Relaxed structures from a DFT study of the reaction Si-O + HF → Si-F + H-O of one molecule with one Si-O bond in fluorosilicate glass (SiOF) with 7% F (modelled as Si36F8O68)

They can include metastable forms, forms that only their symmetry keeps from distorting, and reference structures, such as a clean host or a free molecule. Many lattices were held, and may come from another functional. Learned potentials proposed many of the starting structures, and made any amorphous part.

A cell of the film with the gas or its products, at a minimum along the reaction's path (9 F, 1 H, 68 O and 36 Si atoms), relaxed in r2SCAN+rVV10:
114
Lattice="11.5914 -0.0916 -0.1831 -0.0939 12.4355 0.1593 -0.1826 0.161 11.8605" pbc="T T T"
O 10.523 0.736 0.296
Si 8.959 4.252 0.338
Si 0.866 7.527 0.251
O 2.101 8.577 0.256
O 1.42 6.034 0.508
F 5.709 7.184 0.532
O 8.954 10.965 0.56
Si 10.445 11.559 0.572
Si 7.448 10.461 0.733
Si 2.826 5.302 0.759
O 7.825 3.327 1.014
O 2.548 3.778 1.213
O 7.463 8.922 1.219
Si 6.266 3.046 1.265
O 11.459 7.857 1.266
Si 5.572 0.085 1.462
O 9.633 5.119 1.527
O 6.162 1.544 1.802
Si 6.571 7.695 1.758
O 6.614 11.377 1.793
F 3.567 6.07 1.933
O 11.142 11.212 1.982
O 7.481 6.445 2.22
F 0.813 2.266 2.418
F 5.724 4.027 2.381
Si 2.103 3.161 2.631
O 4.223 12.297 2.614
Si 8.871 5.854 2.749
Si 11.299 7.744 2.864
O 5.581 8.139 2.942
O 3.297 2.245 3.186
O 9.838 7.09 3.194
Si 10.726 10.733 3.461
O 1.739 4.366 3.618
O 11.175 9.177 3.572
Si 3.691 0.755 3.657
O 0.85 6.887 3.676
H 8.896 8.103 3.742
O 9.153 11.011 3.725
F 8.09 8.605 3.934
O 8.676 4.939 4.058
O 2.264 12.46 4.31
Si 1.038 5.505 4.504
Si 5.204 7.851 4.477
F 5.218 6.289 4.732
O 6.778 11.726 4.729
O 11.19 4.883 4.791
O 3.731 8.447 4.754
O -0.105 11.619 4.818
O 4.778 0.842 4.853
Si 8.331 11.399 5.071
Si 9.703 4.446 5.224
O 9.608 2.843 5.286
Si 1.389 11.674 5.398
O 9.165 0.239 5.564
O 6.159 8.554 5.569
O 1.927 10.165 5.585
Si 5.484 12.024 5.656
O 1.972 5.789 5.783
O 4.461 10.783 5.765
Si 3.398 9.571 5.87
O 8.307 10.167 6.124
Si 9.607 1.59 6.305
O 8.43 7.542 6.448
Si 7.467 8.832 6.46
O 9.369 5.121 6.657
O 1.433 12.434 6.813
O 11.081 1.499 6.964
O 6.013 12.367 7.139
O 3.094 3.821 7.203
Si 2.307 5.227 7.249
O 3.412 8.904 7.336
O 8.498 1.902 7.424
Si 8.971 6.447 7.498
Si 0.755 0.834 7.803
O 4.395 1.629 7.925
F 6.933 9.037 7.944
F 0.932 4.963 8.012
O 3.139 6.352 8.053
Si 5.503 0.538 8.342
Si 3.226 2.656 8.333
O 10.216 7.092 8.29
O 1.097 7.971 8.287
O 1.822 1.868 8.433
Si 2.717 7.888 8.372
O 7.805 6.092 8.556
Si 8.049 2.044 8.947
Si 11.32 8.038 8.956
O 10.919 9.62 8.981
O 0.092 12.26 9.084
O 6.705 1.189 9.204
O 7.749 3.576 9.276
O 4.752 11.811 9.418
O 3.638 3.375 9.719
Si 7.32 5.067 9.688
O 5.711 5.119 9.83
O 9.23 1.52 9.909
O 3.188 8.28 9.861
Si 0.134 10.903 9.937
O 1.679 10.437 10.109
F 0.131 2.257 10.547
Si 4.54 4.344 10.638
O -0.072 7.693 10.691
Si 2.694 9.434 10.881
Si 5.013 11.366 10.945
Si 10.291 2.019 11.015
O 8.088 5.381 11.093
O 6.506 10.771 11.161
O 11.092 11.07 11.213
O 3.562 5.441 11.307
O 3.959 10.244 11.419
O 9.92 3.478 11.57
O 4.904 0.209 11.773
O 5.235 3.433 11.784

A cell of the film with the gas or its products, at a minimum along the reaction's path (9 F, 1 H, 68 O and 36 Si atoms), relaxed in r2SCAN+rVV10:
114
Lattice="11.5914 -0.0916 -0.1831 -0.0939 12.4355 0.1593 -0.1826 0.161 11.8605" pbc="T T T"
Si 0.836 7.336 0.096
O 1.977 8.493 0.177
O 10.697 0.702 0.33
O 1.507 5.883 0.278
F 6.022 7.041 0.326
Si 8.922 4.228 0.399
O 4.804 12.31 0.415
Si 10.525 11.526 0.546
O 8.98 11.059 0.552
Si 7.497 10.509 0.739
Si 2.882 5.281 0.843
O 7.779 3.22 0.936
O 11.383 7.467 1.116
Si 6.224 2.945 1.205
O 7.522 8.961 1.167
O 2.625 3.809 1.431
O 9.486 5.105 1.62
Si 6.619 7.712 1.625
Si 5.59 0.005 1.709
O 6.114 1.512 1.913
O 11.295 11.026 1.868
O 6.76 11.403 1.91
F 3.44 6.216 1.993
F 5.659 4.052 2.188
F 0.952 2.034 2.251
O 7.502 6.636 2.422
O 5.406 8.189 2.574
Si 2.157 2.955 2.703
Si 11.457 7.392 2.732
Si 8.876 5.935 2.87
H 8.192 11.93 2.906
O 4.43 12.097 3.021
O 3.378 2.03 3.186
F 9.554 9.658 3.17
Si 11.047 10.201 3.221
O 9.987 7.023 3.295
O 0.904 6.351 3.413
O 0.332 8.929 3.463
O 8.87 12.069 3.589
Si 3.66 0.601 3.869
O 1.662 3.882 3.907
O 8.602 4.954 4.122
Si 5.18 7.973 4.157
O 2.158 12.312 4.3
Si 0.979 5.193 4.535
F 5.13 6.43 4.5
O 11.42 11.073 4.525
O 3.797 8.646 4.633
O 11.108 4.729 4.892
O 6.434 8.631 4.926
Si 8.356 11.687 5.074
O 6.757 11.986 5.077
O 4.536 0.778 5.223
Si 9.582 4.41 5.295
O 9.404 2.814 5.429
Si 1.244 11.554 5.394
O 8.508 10.142 5.587
O 1.877 5.699 5.779
O 1.984 10.191 5.837
O 9.362 0.161 5.882
Si 3.458 9.555 5.931
O 4.578 10.706 6.004
Si 5.432 12.068 5.983
Si 7.53 8.948 6.056
O 8.305 7.589 6.405
O 1.157 0.087 6.497
Si 9.564 1.625 6.508
O 9.22 5.141 6.69
O 11.02 1.741 7.21
O 2.951 3.73 7.198
Si 2.179 5.14 7.256
O 3.507 8.655 7.262
F 6.784 9.426 7.376
Si 8.853 6.507 7.468
O 5.949 12.38 7.468
O 8.383 1.779 7.582
Si 0.655 0.868 7.817
F 0.792 4.897 8.005
O 4.462 1.782 8.107
O 3.033 6.213 8.099
O 10.162 7.139 8.147
O 1.084 7.955 8.162
Si 2.689 7.779 8.329
Si 3.16 2.664 8.402
O 1.863 1.713 8.465
Si 5.465 0.645 8.624
O 7.752 6.18 8.614
Si 11.306 8.001 8.837
O 10.922 9.58 8.918
O 0.031 12.226 9.046
Si 8.038 2.056 9.112
O 7.871 3.634 9.277
O 6.671 1.28 9.494
Si 7.337 5.081 9.719
O 4.591 11.992 9.69
O 3.451 3.49 9.764
O 5.725 4.998 9.842
O 3.124 8.213 9.817
Si 0.119 10.863 9.877
O 9.225 1.533 10.065
O 1.673 10.416 10.062
O -0.086 7.55 10.532
F 0.134 2.337 10.551
Si 4.546 4.26 10.672
Si 2.627 9.36 10.845
Si 10.344 2.038 11.11
O 8.089 5.374 11.138
O 11.054 11.007 11.138
Si 4.885 11.352 11.134
O 6.431 10.862 11.254
O 3.912 10.11 11.433
O 3.778 5.381 11.526
O 5.211 3.173 11.687
O 9.953 3.476 11.714

A cell of the film after the reaction (9 F, 1 H, 68 O and 36 Si atoms), relaxed in r2SCAN+rVV10:
114
Lattice="11.5914 -0.0916 -0.1831 -0.0939 12.4355 0.1593 -0.1826 0.161 11.8605" pbc="T T T"
Si 0.831 7.332 0.094
O 1.978 8.483 0.173
O 10.674 0.711 0.333
O 1.493 5.875 0.287
F 6.02 7.029 0.315
Si 8.929 4.235 0.388
O 4.801 12.3 0.429
Si 10.515 11.533 0.547
O 8.974 11.055 0.554
Si 7.494 10.501 0.744
Si 2.861 5.257 0.85
O 7.785 3.213 0.898
O 11.375 7.471 1.109
Si 6.235 2.937 1.197
O 7.52 8.95 1.163
O 2.59 3.776 1.413
O 9.483 5.095 1.626
Si 6.614 7.7 1.616
Si 5.596 -0.001 1.717
O 6.135 1.504 1.906
O 11.286 11.035 1.869
O 6.758 11.388 1.921
F 3.421 6.165 2.02
F 5.688 4.044 2.191
F 0.963 1.97 2.261
O 7.496 6.627 2.417
O 5.395 8.173 2.56
Si 2.14 2.931 2.699
Si 11.449 7.398 2.725
Si 8.871 5.933 2.87
H 8.196 11.927 2.917
O 4.438 12.108 3.035
O 3.382 2.044 3.205
F 9.547 9.667 3.177
Si 11.041 10.208 3.221
O 9.979 7.027 3.287
O 0.9 6.36 3.407
O 0.322 8.935 3.457
O 8.871 12.077 3.601
Si 3.668 0.612 3.882
O 1.614 3.87 3.881
O 8.596 4.959 4.127
Si 5.19 7.98 4.149
O 2.166 12.322 4.309
Si 0.971 5.196 4.522
F 5.151 6.443 4.519
O 11.423 11.08 4.522
O 3.812 8.658 4.63
O 11.102 4.763 4.901
O 6.455 8.653 4.891
Si 8.361 11.688 5.086
O 6.759 11.972 5.086
O 4.547 0.784 5.235
Si 9.58 4.419 5.298
O 9.428 2.819 5.417
Si 1.246 11.555 5.392
O 8.525 10.142 5.599
O 1.898 5.679 5.754
O 1.983 10.187 5.823
O 9.359 0.169 5.895
Si 3.46 9.558 5.929
Si 7.536 8.948 6.042
O 4.574 10.712 6.02
Si 5.436 12.068 5.994
O 8.297 7.58 6.393
O 1.16 0.078 6.502
Si 9.572 1.637 6.506
O 9.207 5.136 6.698
O 11.028 1.743 7.212
O 2.958 3.725 7.199
Si 2.181 5.132 7.239
O 3.498 8.653 7.256
F 6.772 9.414 7.356
Si 8.842 6.507 7.467
O 5.96 12.382 7.477
O 8.386 1.822 7.571
Si 0.661 0.867 7.819
F 0.786 4.891 7.974
O 4.483 1.794 8.12
O 3.022 6.212 8.086
O 10.148 7.145 8.146
O 1.072 7.957 8.153
Si 2.677 7.777 8.32
Si 3.169 2.664 8.405
O 1.876 1.707 8.464
Si 5.481 0.651 8.634
O 7.738 6.186 8.612
Si 11.298 8.003 8.834
O 10.917 9.582 8.924
O 0.033 12.229 9.049
Si 8.053 2.071 9.109
O 7.864 3.643 9.299
O 6.698 1.275 9.498
Si 7.333 5.095 9.729
O 4.599 12.004 9.7
O 3.449 3.496 9.766
O 3.114 8.209 9.809
O 5.722 5.009 9.866
Si 0.115 10.866 9.881
O 9.262 1.554 10.037
O 1.666 10.415 10.067
O -0.087 7.544 10.527
F 0.17 2.335 10.587
Si 4.54 4.26 10.683
Si 2.623 9.355 10.84
Si 10.36 2.049 11.109
O 8.1 5.398 11.139
O 11.047 11.018 11.139
Si 4.883 11.351 11.14
O 6.427 10.858 11.26
O 3.91 10.105 11.423
O 3.764 5.374 11.54
O 5.199 3.167 11.694
O 9.966 3.492 11.701

A cell of the film after the gas was taken out (8 F, 68 O and 36 Si atoms), relaxed in r2SCAN+rVV10:
112
Lattice="11.5914 -0.0916 -0.1831 -0.0939 12.4355 0.1593 -0.1826 0.161 11.8605" pbc="T T T"
O 5.026 0.046 -0.01
O 2.053 8.611 0.246
O 10.714 0.766 0.311
F 5.938 7.2 0.259
Si 0.85 7.52 0.252
Si 8.943 4.234 0.394
O 1.467 6.044 0.468
O 8.915 11.158 0.579
Si 10.462 11.598 0.592
Si 2.872 5.326 0.756
Si 7.453 10.537 0.753
O 7.826 3.233 0.993
O 7.558 8.986 1.21
Si 6.263 3.007 1.274
O 2.605 3.826 1.283
O 11.433 7.785 1.275
Si 5.527 0.073 1.534
O 9.522 5.138 1.593
Si 6.605 7.738 1.588
O 6.578 11.371 1.846
O 6.116 1.534 1.876
F 3.622 6.148 1.886
O 11.122 11.185 1.996
F 5.76 4.058 2.344
O 7.425 6.537 2.275
F 0.92 2.246 2.451
O 5.451 8.192 2.618
Si 2.18 3.176 2.691
O 4.198 12.272 2.71
Si 8.812 5.93 2.82
Si 11.251 7.69 2.881
O 3.401 2.28 3.231
O 9.783 7.136 3.243
Si 10.764 10.654 3.471
O 11.298 9.138 3.566
Si 3.719 0.786 3.741
O 1.783 4.335 3.717
O 0.793 6.801 3.678
O 9.172 10.848 3.759
O 8.6 4.974 4.109
Si 5.302 7.889 4.193
O 2.349 0.165 4.281
Si 0.975 5.449 4.544
F 5.344 6.335 4.479
O 3.905 8.457 4.739
O 11.132 4.766 4.772
O -0.071 11.567 4.815
O 6.85 11.746 4.783
O 4.823 0.822 4.923
O 6.55 8.585 4.953
Si 8.395 11.363 5.091
Si 9.63 4.431 5.249
O 9.47 2.833 5.368
Si 1.413 11.65 5.419
O 9.265 0.2 5.531
O 2.057 10.173 5.466
Si 5.557 12.021 5.718
Si 3.492 9.554 5.848
O 4.601 10.727 5.832
O 1.832 5.786 5.867
O 8.358 10.128 6.148
Si 9.639 1.545 6.326
Si 7.458 8.797 6.265
O 8.389 7.514 6.447
O 9.36 5.123 6.69
O 11.158 1.506 6.884
O 1.398 12.26 6.907
O 3.009 3.814 7.236
O 6.061 12.382 7.207
Si 2.219 5.217 7.317
O 3.392 8.857 7.293
O 8.6 1.675 7.541
Si 8.947 6.449 7.516
F 6.51 8.951 7.527
Si 0.744 0.781 7.818
O 4.398 1.654 7.886
F 0.877 4.95 8.135
O 3.083 6.34 8.091
Si 3.202 2.633 8.338
O 10.191 7.113 8.286
O 1.066 7.997 8.275
Si 5.499 0.586 8.372
O 1.838 1.783 8.445
Si 2.683 7.89 8.363
O 7.787 6.131 8.595
Si 8.07 2.024 9.002
Si 11.297 8.047 8.96
O 10.885 9.625 8.988
O 7.874 3.604 9.145
O -0.013 12.289 9.123
O 6.658 1.286 9.255
O 4.729 11.882 9.464
O 3.609 3.325 9.739
Si 7.344 5.027 9.674
O 5.734 4.99 9.801
O 3.148 8.317 9.844
Si 0.08 10.912 9.95
O 9.132 1.526 10.104
O 1.639 10.482 10.104
F 0.047 2.36 10.417
Si 4.55 4.275 10.641
O -0.089 7.685 10.688
Si 2.649 9.465 10.87
Si 4.975 11.401 10.983
Si 10.31 2.062 11.064
O 8.071 5.313 11.105
O 6.477 10.82 11.195
O 11.038 11.027 11.234
O 3.615 5.411 11.309
O 3.927 10.256 11.409
O 9.971 3.507 11.678
O 5.225 3.356 11.79
